Relaxed structures from a DFT study of these cases:
- MoOCl4 adsorbed on a full inhibitor layer of ethanol (bound by EtOH → C2H5O* + ½ H2; 6.7 per nm²) on bare TiN(100)
- the reaction MoOCl4 → MoOCl3* + Cl* at a full inhibitor layer of ethanol (bound by EtOH → C2H5O* + ½ H2; 6.7 per nm²) on bare TiN(100)
- the reaction [C2H5O]* + MoOCl4 → Cl* + [C2H5O]MoOCl3 at a full inhibitor layer of ethanol (bound by EtOH → C2H5O* + ½ H2; 6.7 per nm²) on bare TiN(100)
- MoOCl4 adsorbed on a full inhibitor layer of ethanol (bound by EtOH → C2H5O* + ½ H2; 6.7 per nm²), less one molecule per cell, on bare TiN(100)
- the reaction [C2H5O]* + MoOCl4 → Cl* + [C2H5O]MoOCl3 at a full inhibitor layer of ethanol (bound by EtOH → C2H5O* + ½ H2; 6.7 per nm²), less one molecule per cell, on bare TiN(100)

They can include metastable forms and reference structures, such as a clean host or a free molecule. Learned potentials proposed many of the starting structures, and made any amorphous part.

A slab (C24Cl4H60MoN80O13Ti80), relaxed in r2SCAN+rVV10 with the first 80 atoms held:
262
Lattice="13.3585 0 0 0 13.3585 0 0 0 30" pbc="T T F"
N 0 0 6
N 6.679 0 6
Ti 4.676 0.668 6
Ti 11.355 0.668 6
N 2.672 1.336 6
N 9.351 1.336 6
Ti 0.668 2.004 6
Ti 7.347 2.004 6
N 5.343 2.672 6
N 12.023 2.672 6
Ti 3.34 3.34 6
Ti 10.019 3.34 6
N 1.336 4.008 6
N 8.015 4.008 6
Ti 6.011 4.676 6
Ti 12.691 4.676 6
N 4.008 5.343 6
N 10.687 5.343 6
Ti 2.004 6.011 6
Ti 8.683 6.011 6
N 0 6.679 6
N 6.679 6.679 6
Ti 4.676 7.347 6
Ti 11.355 7.347 6
N 2.672 8.015 6
N 9.351 8.015 6
Ti 0.668 8.683 6
Ti 7.347 8.683 6
N 5.343 9.351 6
N 12.023 9.351 6
Ti 3.34 10.019 6
Ti 10.019 10.019 6
N 1.336 10.687 6
N 8.015 10.687 6
Ti 6.011 11.355 6
Ti 12.691 11.355 6
N 4.008 12.023 6
N 10.687 12.023 6
Ti 2.004 12.691 6
Ti 8.683 12.691 6
Ti 0 0 8.112
Ti 6.679 0 8.112
N 4.676 0.668 8.112
N 11.355 0.668 8.112
Ti 2.672 1.336 8.112
Ti 9.351 1.336 8.112
N 0.668 2.004 8.112
N 7.347 2.004 8.112
Ti 5.343 2.672 8.112
Ti 12.023 2.672 8.112
N 3.34 3.34 8.112
N 10.019 3.34 8.112
Ti 1.336 4.008 8.112
Ti 8.015 4.008 8.112
N 6.011 4.676 8.112
N 12.691 4.676 8.112
Ti 4.008 5.343 8.112
Ti 10.687 5.343 8.112
N 2.004 6.011 8.112
N 8.683 6.011 8.112
Ti 0 6.679 8.112
Ti 6.679 6.679 8.112
N 4.676 7.347 8.112
N 11.355 7.347 8.112
Ti 2.672 8.015 8.112
Ti 9.351 8.015 8.112
N 0.668 8.683 8.112
N 7.347 8.683 8.112
Ti 5.343 9.351 8.112
Ti 12.023 9.351 8.112
N 3.34 10.019 8.112
N 10.019 10.019 8.112
Ti 1.336 10.687 8.112
Ti 8.015 10.687 8.112
N 6.011 11.355 8.112
N 12.691 11.355 8.112
Ti 4.008 12.023 8.112
Ti 10.687 12.023 8.112
N 2.004 12.691 8.112
N 8.683 12.691 8.112
Ti 4.671 0.638 10.222
Ti 11.348 0.676 10.221
N 9.347 1.334 10.246
Ti 0.666 2.005 10.214
Ti 7.345 2.001 10.232
N 5.346 2.673 10.248
Ti 3.344 3.329 10.221
Ti 10.026 3.369 10.221
N 1.333 4.019 10.237
Ti 12.652 4.648 10.211
Ti 6.021 4.715 10.224
Ti 2.043 6.04 10.215
Ti 8.674 5.977 10.225
N 0.004 6.669 10.236
Ti 4.67 7.318 10.222
Ti 11.351 7.36 10.222
N 9.35 8.015 10.249
Ti 0.67 8.683 10.217
Ti 7.35 8.683 10.227
N 5.347 9.352 10.246
Ti 3.343 10.008 10.219
Ti 10.026 10.048 10.224
N 1.332 10.698 10.236
Ti 12.649 11.326 10.212
Ti 6.02 11.394 10.225
Ti 2.046 12.717 10.211
Ti 8.675 12.65 10.227
N 0.003 13.347 10.236
N 6.683 0.005 10.262
N 2.675 1.341 10.254
N 12.019 2.666 10.256
N 8.012 4.002 10.261
N 4.011 5.336 10.266
N 10.683 5.352 10.263
N 6.683 6.686 10.259
N 2.676 8.02 10.253
N 12.02 9.345 10.255
N 8.013 10.681 10.263
N 4.011 12.016 10.264
N 10.682 12.028 10.266
Ti 13.356 0.014 12.203
Ti 9.353 1.342 12.214
Ti 5.341 2.666 12.219
Ti 1.331 3.993 12.211
Ti 0.001 6.699 12.204
Ti 9.358 8.017 12.223
Ti 5.34 9.349 12.212
Ti 1.338 10.671 12.206
N 4.67 0.682 12.315
N 11.36 0.674 12.3
N 0.664 2.002 12.287
N 7.346 2.001 12.306
N 3.332 3.328 12.301
N 10.024 3.325 12.304
N 6.017 4.666 12.303
N 12.705 4.677 12.301
N 1.988 6.011 12.32
N 8.681 6.024 12.305
N 4.672 7.362 12.31
N 11.364 7.359 12.31
N 0.672 8.683 12.294
N 7.347 8.684 12.296
N 3.335 10.006 12.306
N 10.03 10.005 12.317
N 6.006 11.343 12.295
N 12.707 11.358 12.307
N 1.984 12.689 12.307
N 8.683 12.704 12.306
Ti 3.993 5.346 12.546
Ti 10.709 5.331 12.546
Ti 6.688 -0.001 12.606
Ti 2.665 1.346 12.569
Ti 12.033 2.665 12.596
Ti 8.001 4.013 12.576
Ti 6.692 6.694 12.612
Ti 2.672 8.023 12.598
Ti 12.029 9.347 12.587
Ti 8.004 10.673 12.618
Ti 3.993 12.021 12.569
Ti 10.699 12.02 12.574
O 4.018 5.134 14.347
O 10.711 5.492 14.35
O 6.62 0.111 14.392
O 2.492 1.314 14.375
O 12.099 2.678 14.381
O 8.056 3.878 14.372
O 6.657 6.808 14.381
O 2.562 7.973 14.395
O 12.226 9.426 14.387
O 7.982 10.659 14.367
O 3.966 11.842 14.35
O 10.716 12.214 14.371
H 4.332 3.151 14.741
H 10.259 7.45 14.755
H 10.765 0.842 14.857
H 0.594 0.824 14.976
H 13.322 4.977 14.96
H 0.792 9.85 14.953
H 4.073 9.895 14.987
H 12.991 11.208 15.027
H 8.407 1.99 15.066
H 9.791 3.104 15.105
H 1.144 3.631 15.078
H 5.68 4.254 15.142
H 1.823 12.901 15.13
C 4.588 4.139 15.164
H 2.07 6.187 15.235
C 10.142 6.45 15.211
C 13.116 10.133 15.222
C 1.644 0.617 15.256
H 4.866 0.679 15.267
H 6.171 1.884 15.295
C 8.712 3.026 15.282
H 9.069 6.241 15.303
H 0.786 7.423 15.251
H 9.268 13.337 15.272
C 10.365 13.257 15.253
C 5.944 0.814 15.415
H 4.959 7.198 15.422
C 1.868 7.251 15.389
C 4.283 10.91 15.361
C 0.274 4.111 15.546
C 6.038 7.356 15.527
H 6.224 8.439 15.535
C 12.477 3.139 15.649
H 5.356 10.988 15.566
H 10.052 9.652 15.666
C 8.169 10.676 15.759
H 8.645 8.599 15.931
H 8.561 11.652 16.043
H 11.616 3.636 16.11
C 9.094 9.562 16.18
H 7.193 10.567 16.237
H 12.739 2.275 16.272
H 11.89 6.687 16.445
H 2.406 11.12 16.394
H 0.579 4.46 16.536
H 2.979 4.054 16.594
C 4.057 4.209 16.58
C 10.83 6.45 16.56
C 3.476 11.174 16.612
H 11.997 12.94 16.625
C 10.907 13.019 16.647
C 1.892 1.026 16.693
C 8.377 3.375 16.716
H 6.524 5.632 16.714
C 12.861 9.837 16.684
C 6.374 0.342 16.785
C 6.566 6.718 16.794
C 2.293 7.675 16.778
H 7.446 0.478 16.936
H 1.654 2.077 16.852
H 7.308 3.265 16.911
H 8.66 4.404 16.94
H 3.361 7.505 16.926
H 2.09 8.731 16.95
H 12.978 8.775 16.898
H 6.147 12.645 16.933
H 2.94 0.873 16.953
H 4.275 5.177 17.031
H 10.745 5.471 17.034
H 7.597 7.01 16.998
H 11.85 10.133 16.959
H 3.701 12.159 17.02
H 10.501 12.106 17.084
H 4.521 3.433 17.195
H 10.38 7.192 17.223
H 10.636 0.493 17.3
H 9.25 9.595 17.261
H 0.204 10.392 17.311
H 1.283 0.424 17.371
H 8.912 2.712 17.4
H 3.712 10.436 17.377
H 1.75 7.096 17.529
H 5.852 0.904 17.563
H 5.967 7.03 17.651
O 5.944 9.605 17.823
Cl 8.075 11.577 19.149
Mo 6.41 9.942 19.385
Cl 8.162 8.468 19.809
Cl 5.024 11.684 20.04
Cl 5.084 8.545 20.663

A slab (C24Cl4H60MoN80O13Ti80), relaxed in r2SCAN+rVV10 with the first 80 atoms held:
262
Lattice="13.3585 0 0 0 13.3585 0 0 0 30" pbc="T T F"
N 0 0 6
N 6.679 0 6
Ti 4.676 0.668 6
Ti 11.355 0.668 6
N 2.672 1.336 6
N 9.351 1.336 6
Ti 0.668 2.004 6
Ti 7.347 2.004 6
N 5.343 2.672 6
N 12.023 2.672 6
Ti 3.34 3.34 6
Ti 10.019 3.34 6
N 1.336 4.008 6
N 8.015 4.008 6
Ti 6.011 4.676 6
Ti 12.691 4.676 6
N 4.008 5.343 6
N 10.687 5.343 6
Ti 2.004 6.011 6
Ti 8.683 6.011 6
N 0 6.679 6
N 6.679 6.679 6
Ti 4.676 7.347 6
Ti 11.355 7.347 6
N 2.672 8.015 6
N 9.351 8.015 6
Ti 0.668 8.683 6
Ti 7.347 8.683 6
N 5.343 9.351 6
N 12.023 9.351 6
Ti 3.34 10.019 6
Ti 10.019 10.019 6
N 1.336 10.687 6
N 8.015 10.687 6
Ti 6.011 11.355 6
Ti 12.691 11.355 6
N 4.008 12.023 6
N 10.687 12.023 6
Ti 2.004 12.691 6
Ti 8.683 12.691 6
Ti 0 0 8.112
Ti 6.679 0 8.112
N 4.676 0.668 8.112
N 11.355 0.668 8.112
Ti 2.672 1.336 8.112
Ti 9.351 1.336 8.112
N 0.668 2.004 8.112
N 7.347 2.004 8.112
Ti 5.343 2.672 8.112
Ti 12.023 2.672 8.112
N 3.34 3.34 8.112
N 10.019 3.34 8.112
Ti 1.336 4.008 8.112
Ti 8.015 4.008 8.112
N 6.011 4.676 8.112
N 12.691 4.676 8.112
Ti 4.008 5.343 8.112
Ti 10.687 5.343 8.112
N 2.004 6.011 8.112
N 8.683 6.011 8.112
Ti 0 6.679 8.112
Ti 6.679 6.679 8.112
N 4.676 7.347 8.112
N 11.355 7.347 8.112
Ti 2.672 8.015 8.112
Ti 9.351 8.015 8.112
N 0.668 8.683 8.112
N 7.347 8.683 8.112
Ti 5.343 9.351 8.112
Ti 12.023 9.351 8.112
N 3.34 10.019 8.112
N 10.019 10.019 8.112
Ti 1.336 10.687 8.112
Ti 8.015 10.687 8.112
N 6.011 11.355 8.112
N 12.691 11.355 8.112
Ti 4.008 12.023 8.112
Ti 10.687 12.023 8.112
N 2.004 12.691 8.112
N 8.683 12.691 8.112
Ti 4.67 0.636 10.222
Ti 11.349 0.676 10.222
N 9.347 1.335 10.245
Ti 0.667 2.005 10.215
Ti 7.346 2.001 10.231
N 5.346 2.672 10.247
Ti 3.343 3.329 10.222
Ti 10.026 3.371 10.221
N 1.332 4.019 10.237
Ti 12.65 4.648 10.212
Ti 6.021 4.715 10.223
Ti 2.044 6.04 10.216
Ti 8.675 5.976 10.224
N 0.004 6.669 10.236
Ti 4.669 7.316 10.222
Ti 11.351 7.359 10.223
N 9.35 8.015 10.248
Ti 0.67 8.683 10.218
Ti 7.35 8.683 10.227
N 5.347 9.351 10.245
Ti 3.342 10.008 10.22
Ti 10.027 10.049 10.225
N 1.332 10.698 10.236
Ti 12.647 11.325 10.213
Ti 6.019 11.395 10.224
Ti 8.675 12.65 10.226
Ti 2.047 12.717 10.212
N 0.004 13.347 10.236
N 6.683 0.005 10.262
N 2.675 1.341 10.255
N 12.019 2.665 10.256
N 8.012 4.002 10.261
N 4.011 5.336 10.267
N 10.683 5.352 10.262
N 6.683 6.686 10.26
N 2.675 8.02 10.254
N 12.02 9.345 10.257
N 8.012 10.681 10.262
N 4.011 12.015 10.265
N 10.682 12.029 10.267
Ti 13.355 0.013 12.202
Ti 9.353 1.342 12.212
Ti 5.342 2.666 12.216
Ti 1.332 3.993 12.21
Ti 0.001 6.698 12.203
Ti 9.358 8.019 12.221
Ti 5.34 9.348 12.211
Ti 1.338 10.672 12.205
N 4.671 0.681 12.314
N 11.36 0.676 12.3
N 0.665 2.002 12.287
N 7.346 2.001 12.303
N 3.333 3.326 12.299
N 10.023 3.325 12.303
N 6.016 4.664 12.303
N 12.705 4.678 12.299
N 1.986 6.01 12.321
N 8.683 6.024 12.306
N 4.672 7.361 12.309
N 11.364 7.359 12.311
N 0.672 8.682 12.294
N 7.347 8.685 12.293
N 3.334 10.005 12.304
N 10.028 10.006 12.317
N 6.004 11.343 12.294
N 12.708 11.358 12.309
N 1.983 12.688 12.307
N 8.683 12.705 12.305
Ti 3.993 5.342 12.545
Ti 10.708 5.333 12.549
Ti 6.687 0.001 12.604
Ti 2.665 1.344 12.567
Ti 12.033 2.666 12.592
Ti 8.001 4.012 12.573
Ti 6.692 6.693 12.606
Ti 2.67 8.021 12.598
Ti 12.03 9.348 12.586
Ti 8.002 10.675 12.609
Ti 3.993 12.018 12.57
Ti 10.698 12.023 12.574
O 4.011 5.132 14.346
O 6.624 0.112 14.389
O 2.498 1.316 14.374
O 12.107 2.687 14.378
O 8.054 3.875 14.371
O 10.716 5.484 14.355
O 6.658 6.808 14.375
O 2.57 7.981 14.394
O 12.219 9.419 14.387
O 7.974 10.664 14.357
O 3.964 11.843 14.352
O 10.718 12.217 14.372
H 4.295 3.151 14.78
H 10.323 7.45 14.765
H 10.79 0.844 14.866
H 13.352 4.99 14.922
H 0.6 0.839 14.987
H 8.42 1.983 15.047
H 0.772 9.862 14.982
H 4.05 9.91 15.027
H 9.791 3.112 15.11
H 1.165 3.637 15.05
H 12.952 11.203 15.054
H 1.826 12.912 15.144
C 4.568 4.144 15.181
H 5.661 4.242 15.154
C 10.156 6.454 15.21
C 13.089 10.129 15.24
C 1.651 0.63 15.263
H 4.878 0.648 15.299
H 6.163 1.872 15.311
C 8.711 3.02 15.276
H 2.149 6.221 15.323
H 9.074 6.281 15.268
H 0.829 7.416 15.309
H 9.292 13.348 15.295
C 10.387 13.26 15.262
C 5.957 0.798 15.428
H 4.959 7.174 15.421
C 1.918 7.285 15.433
C 4.302 10.925 15.369
C 0.299 4.128 15.515
C 6.036 7.345 15.524
H 6.209 8.43 15.536
H 5.386 10.977 15.522
C 12.495 3.166 15.636
H 10.054 9.621 15.605
C 8.186 10.663 15.745
H 8.635 8.579 15.858
H 8.601 11.629 16.032
H 11.641 3.675 16.095
C 9.1 9.528 16.128
H 7.218 10.564 16.24
H 12.755 2.309 16.27
H 0.609 4.486 16.5
H 11.874 6.581 16.503
H 2.483 11.204 16.491
H 2.966 4.102 16.623
C 4.045 4.255 16.597
C 10.796 6.427 16.582
H 12.033 12.934 16.619
C 10.943 13.014 16.649
C 1.905 1.05 16.696
C 8.361 3.349 16.712
H 6.542 5.623 16.706
C 12.822 9.816 16.698
C 3.564 11.237 16.651
C 6.42 0.326 16.788
H 1.676 2.105 16.846
C 6.575 6.709 16.788
C 2.356 7.792 16.791
H 7.492 0.481 16.923
H 7.292 3.223 16.898
H 8.629 4.378 16.949
H 3.435 7.683 16.917
H 2.105 8.845 16.914
H 12.949 8.753 16.902
H 6.215 12.624 16.934
H 2.952 0.891 16.956
H 4.266 5.236 17.015
H 7.604 7.01 16.987
H 11.807 10.1 16.972
H 3.831 12.226 17.024
H 10.616 5.474 17.083
H 10.539 12.101 17.088
H 4.511 3.498 17.233
H 10.381 7.218 17.209
H 9.27 9.529 17.207
H 10.68 0.486 17.308
H 0.156 10.372 17.334
H 1.293 0.459 17.381
H 8.9 2.684 17.391
H 3.824 10.512 17.422
H 5.9 0.873 17.579
H 5.979 7.015 17.649
H 1.866 7.229 17.589
O 6 9.568 17.872
Cl 8.238 11.514 19.108
Mo 6.552 9.911 19.404
Cl 8.298 8.394 19.722
Cl 5.212 11.688 20.07
Cl 5.295 8.572 20.797

A slab (C24Cl4H60MoN80O13Ti80, net moment 0.9 μB), relaxed in r2SCAN+rVV10 with the first 80 atoms held:
262
Lattice="13.3585 0 0 0 13.3585 0 0 0 30" pbc="T T F"
N 0 0 6
N 6.679 0 6
Ti 4.676 0.668 6
Ti 11.355 0.668 6
N 2.672 1.336 6
N 9.351 1.336 6
Ti 0.668 2.004 6
Ti 7.347 2.004 6
N 5.343 2.672 6
N 12.023 2.672 6
Ti 3.34 3.34 6
Ti 10.019 3.34 6
N 1.336 4.008 6
N 8.015 4.008 6
Ti 6.011 4.676 6
Ti 12.691 4.676 6
N 4.008 5.343 6
N 10.687 5.343 6
Ti 2.004 6.011 6
Ti 8.683 6.011 6
N 0 6.679 6
N 6.679 6.679 6
Ti 4.676 7.347 6
Ti 11.355 7.347 6
N 2.672 8.015 6
N 9.351 8.015 6
Ti 0.668 8.683 6
Ti 7.347 8.683 6
N 5.343 9.351 6
N 12.023 9.351 6
Ti 3.34 10.019 6
Ti 10.019 10.019 6
N 1.336 10.687 6
N 8.015 10.687 6
Ti 6.011 11.355 6
Ti 12.691 11.355 6
N 4.008 12.023 6
N 10.687 12.023 6
Ti 2.004 12.691 6
Ti 8.683 12.691 6
Ti 0 0 8.112
Ti 6.679 0 8.112
N 4.676 0.668 8.112
N 11.355 0.668 8.112
Ti 2.672 1.336 8.112
Ti 9.351 1.336 8.112
N 0.668 2.004 8.112
N 7.347 2.004 8.112
Ti 5.343 2.672 8.112
Ti 12.023 2.672 8.112
N 3.34 3.34 8.112
N 10.019 3.34 8.112
Ti 1.336 4.008 8.112
Ti 8.015 4.008 8.112
N 6.011 4.676 8.112
N 12.691 4.676 8.112
Ti 4.008 5.343 8.112
Ti 10.687 5.343 8.112
N 2.004 6.011 8.112
N 8.683 6.011 8.112
Ti 0 6.679 8.112
Ti 6.679 6.679 8.112
N 4.676 7.347 8.112
N 11.355 7.347 8.112
Ti 2.672 8.015 8.112
Ti 9.351 8.015 8.112
N 0.668 8.683 8.112
N 7.347 8.683 8.112
Ti 5.343 9.351 8.112
Ti 12.023 9.351 8.112
N 3.34 10.019 8.112
N 10.019 10.019 8.112
Ti 1.336 10.687 8.112
Ti 8.015 10.687 8.112
N 6.011 11.355 8.112
N 12.691 11.355 8.112
Ti 4.008 12.023 8.112
Ti 10.687 12.023 8.112
N 2.004 12.691 8.112
N 8.683 12.691 8.112
Ti 4.67 0.638 10.223
Ti 11.349 0.676 10.221
N 9.347 1.335 10.246
Ti 0.666 2.005 10.214
Ti 7.345 2.001 10.232
N 5.346 2.673 10.248
Ti 3.344 3.328 10.222
Ti 10.026 3.369 10.221
N 1.333 4.019 10.237
Ti 12.651 4.647 10.211
Ti 6.021 4.715 10.225
Ti 2.043 6.04 10.215
Ti 8.674 5.977 10.225
N 0.004 6.669 10.236
Ti 4.669 7.317 10.222
Ti 11.351 7.36 10.223
Ti 0.67 8.683 10.217
Ti 7.35 8.682 10.227
N 5.347 9.352 10.247
Ti 3.343 10.008 10.22
Ti 10.027 10.048 10.224
N 1.332 10.698 10.237
Ti 12.649 11.325 10.212
Ti 6.019 11.395 10.225
Ti 2.046 12.717 10.212
Ti 8.675 12.651 10.227
N 0.003 13.347 10.236
N 6.682 0.005 10.261
N 2.675 1.341 10.254
N 12.019 2.666 10.255
N 8.012 4.002 10.26
N 4.011 5.336 10.266
N 10.683 5.351 10.262
N 6.683 6.686 10.259
N 2.676 8.02 10.252
N 9.35 8.015 10.25
N 12.02 9.345 10.255
N 8.013 10.681 10.261
N 4.011 12.016 10.263
N 10.683 12.028 10.265
Ti 13.356 0.014 12.203
Ti 9.353 1.342 12.214
Ti 5.341 2.667 12.22
Ti 1.331 3.992 12.211
Ti 0.002 6.698 12.204
Ti 9.358 8.017 12.224
Ti 5.34 9.349 12.213
Ti 1.338 10.671 12.206
N 4.67 0.682 12.316
N 11.36 0.675 12.299
N 0.665 2.002 12.288
N 7.346 2.001 12.306
N 3.331 3.327 12.3
N 10.024 3.325 12.303
N 6.016 4.665 12.302
N 12.705 4.678 12.3
N 1.987 6.011 12.32
N 8.682 6.024 12.306
N 4.672 7.362 12.309
N 11.364 7.358 12.311
N 0.672 8.683 12.294
N 7.347 8.684 12.295
N 3.334 10.006 12.305
N 10.031 10.005 12.316
N 6.005 11.344 12.293
N 12.708 11.358 12.307
N 1.984 12.688 12.307
N 8.683 12.706 12.303
Ti 3.991 5.346 12.547
Ti 6.688 0.001 12.612
Ti 2.665 1.345 12.573
Ti 12.033 2.665 12.597
Ti 8.002 4.012 12.579
Ti 10.709 5.331 12.55
Ti 6.691 6.694 12.613
Ti 2.672 8.023 12.602
Ti 12.03 9.347 12.592
Ti 8.004 10.676 12.612
Ti 3.993 12.02 12.576
Ti 10.699 12.021 12.576
O 4.018 5.128 14.345
O 6.618 0.113 14.393
O 2.491 1.309 14.376
O 12.101 2.683 14.38
O 8.056 3.874 14.372
O 10.709 5.486 14.353
O 6.65 6.805 14.378
O 2.561 7.973 14.394
O 12.226 9.429 14.388
O 7.988 10.671 14.355
O 3.968 11.838 14.352
O 10.716 12.222 14.369
H 4.347 3.146 14.737
H 10.262 7.446 14.743
H 10.763 0.85 14.852
H 0.593 0.819 14.979
H 13.332 4.981 14.956
H 0.78 9.864 14.984
H 4.079 9.899 15.008
H 12.968 11.214 15.044
H 8.409 1.987 15.069
H 9.79 3.106 15.113
H 1.148 3.629 15.074
H 5.684 4.26 15.144
H 1.824 12.896 15.134
C 4.594 4.136 15.163
C 10.142 6.452 15.21
C 13.098 10.141 15.24
C 1.643 0.612 15.26
H 4.878 0.653 15.31
H 6.171 1.87 15.326
C 8.711 3.024 15.287
H 2.087 6.197 15.266
H 9.068 6.246 15.299
H 0.793 7.423 15.266
H 9.273 13.34 15.28
C 10.369 13.265 15.254
C 5.957 0.797 15.441
H 4.954 7.181 15.425
C 1.876 7.263 15.405
C 4.302 10.915 15.369
C 0.28 4.114 15.542
C 6.032 7.34 15.533
H 5.38 10.989 15.548
C 12.479 3.147 15.648
H 6.218 8.421 15.552
H 10.053 9.605 15.606
C 8.196 10.666 15.746
H 8.624 8.577 15.868
H 8.615 11.629 16.035
H 11.62 3.648 16.106
C 9.099 9.524 16.131
H 7.225 10.573 16.235
H 12.736 2.283 16.273
H 11.893 6.652 16.444
H 2.452 11.148 16.447
H 0.588 4.462 16.532
H 2.982 4.027 16.588
C 4.058 4.199 16.577
C 10.823 6.467 16.561
C 3.527 11.195 16.637
C 10.921 13.031 16.644
H 12.011 12.956 16.616
C 1.888 1.023 16.696
C 8.37 3.371 16.72
H 6.524 5.604 16.701
C 12.824 9.842 16.698
C 6.418 0.315 16.797
C 6.563 6.689 16.792
C 2.301 7.714 16.785
H 7.492 0.456 16.929
H 1.648 2.074 16.856
H 7.301 3.256 16.912
H 8.648 4.4 16.946
H 3.371 7.561 16.933
H 2.084 8.77 16.939
H 12.943 8.78 16.912
H 6.201 12.616 16.945
H 2.936 0.871 16.958
H 4.26 5.171 17.028
H 7.592 6.983 16.999
H 11.81 10.136 16.967
H 3.77 12.181 17.034
H 10.688 5.516 17.08
H 10.519 12.121 17.089
H 4.531 3.432 17.195
H 10.404 7.253 17.192
H 9.268 9.531 17.209
H 10.652 0.507 17.297
H 0.161 10.397 17.333
H 1.28 0.42 17.374
H 8.905 2.709 17.404
H 3.78 10.462 17.401
H 1.768 7.142 17.548
H 5.908 0.867 17.59
H 5.966 6.991 17.653
O 6.006 9.58 17.759
Cl 8.226 11.503 19.079
Mo 6.527 9.881 19.315
Cl 8.28 8.364 19.662
Cl 5.175 11.639 20.036
Cl 5.221 8.475 20.62
